Relaxed surfaces of IrSn2 (Fm-3m)

Miller indices refer to the conventional cell with roughly a = 6.3 Å. A slab's termination, or an adsorbate's site, needn't be the most stable one. Unless it was free, the lattice is the bulk crystal's, which may come from another functional.

A (111) slab (4 Ir and 8 Sn atoms), relaxed in r2SCAN:
12
Lattice="4.5019 0 0 -2.251 3.8988 0 0 0 27.1854" pbc="T T F"
Sn 2.251 1.3 7.211
Ir 0 0 8.148
Sn 0 2.599 8.989
Sn 0 0 10.84
Ir 0 2.599 11.754
Sn 2.251 1.3 12.66
Sn 0 2.599 14.526
Ir 2.251 1.3 15.432
Sn 0 0 16.345
Sn 2.251 1.3 18.196
Ir 0 0 19.037
Sn 0 2.599 19.974

A (110) slab (14 Ir and 28 Sn atoms), relaxed in r2SCAN:
42
Lattice="4.5019 0 0 0 12.7334 0 0 0 30.0768" pbc="T T F"
Sn 2.251 1.573 7.277
Sn 2.251 11.164 7.291
Ir 0 0 7.402
Sn 0 4.754 9.326
Sn 0 7.982 9.346
Ir 2.251 3.197 9.446
Sn 0 1.619 9.485
Ir 2.251 9.54 9.462
Sn 0 11.114 9.49
Sn 2.251 4.802 11.634
Ir 0 6.366 11.636
Sn 2.251 7.937 11.65
Sn 2.251 1.591 11.671
Sn 2.251 11.137 11.692
Ir 0 12.731 11.689
Sn 0 1.61 13.933
Ir 2.251 3.196 13.887
Sn 0 4.776 13.892
Sn 0 7.959 13.898
Ir 2.251 9.536 13.923
Sn 0 11.126 13.942
Sn 2.251 1.573 16.144
Sn 2.251 4.791 16.135
Ir 0 6.381 16.154
Sn 2.251 7.958 16.178
Sn 2.251 11.141 16.185
Ir 0 12.721 16.19
Sn 0 1.593 18.406
Ir 2.251 3.186 18.387
Sn 0 4.78 18.385
Sn 0 7.98 18.427
Ir 2.251 9.551 18.441
Sn 0 11.115 18.443
Sn 2.251 1.564 20.592
Sn 2.251 4.803 20.586
Ir 0 6.376 20.615
Ir 0 12.719 20.63
Sn 2.251 7.935 20.731
Sn 2.251 11.163 20.751
Ir 2.251 3.184 22.675
Sn 0 1.611 22.8
Sn 0 4.752 22.786

A (331) slab (10 Ir and 20 Sn atoms), relaxed in r2SCAN:
30
Lattice="4.5019 0 0 2.251 9.8117 0 0 0 28.1959" pbc="T T F"
Sn 2.253 1.548 7.258
Ir 0.001 0.004 7.709
Sn 4.502 8.285 7.889
Sn 4.503 5.126 8.558
Ir 2.252 3.631 9.006
Sn 4.502 2.085 9.372
Sn 2.25 8.749 10.122
Ir 4.5 7.223 10.465
Sn 2.249 5.685 10.789
Sn 2.249 2.589 11.54
Ir 4.5 1.039 11.896
Sn 4.501 9.309 12.281
Sn 4.5 6.19 13.01
Ir 2.25 4.655 13.363
Sn 4.502 3.109 13.727
Sn 2.25 9.802 14.469
Ir 4.503 8.255 14.833
Sn 2.253 6.72 15.186
Sn 2.252 3.601 15.915
Ir 4.504 2.059 16.3
Sn 2.253 0.509 16.656
Sn 4.504 7.225 17.407
Ir 2.253 5.687 17.731
Sn 4.503 4.161 18.074
Sn 4.502 1.013 18.824
Ir 4.501 9.28 19.189
Sn 2.25 7.785 19.638
Sn 2.25 4.625 20.307
Ir 4.501 3.094 20.487
Sn 2.249 1.551 20.938
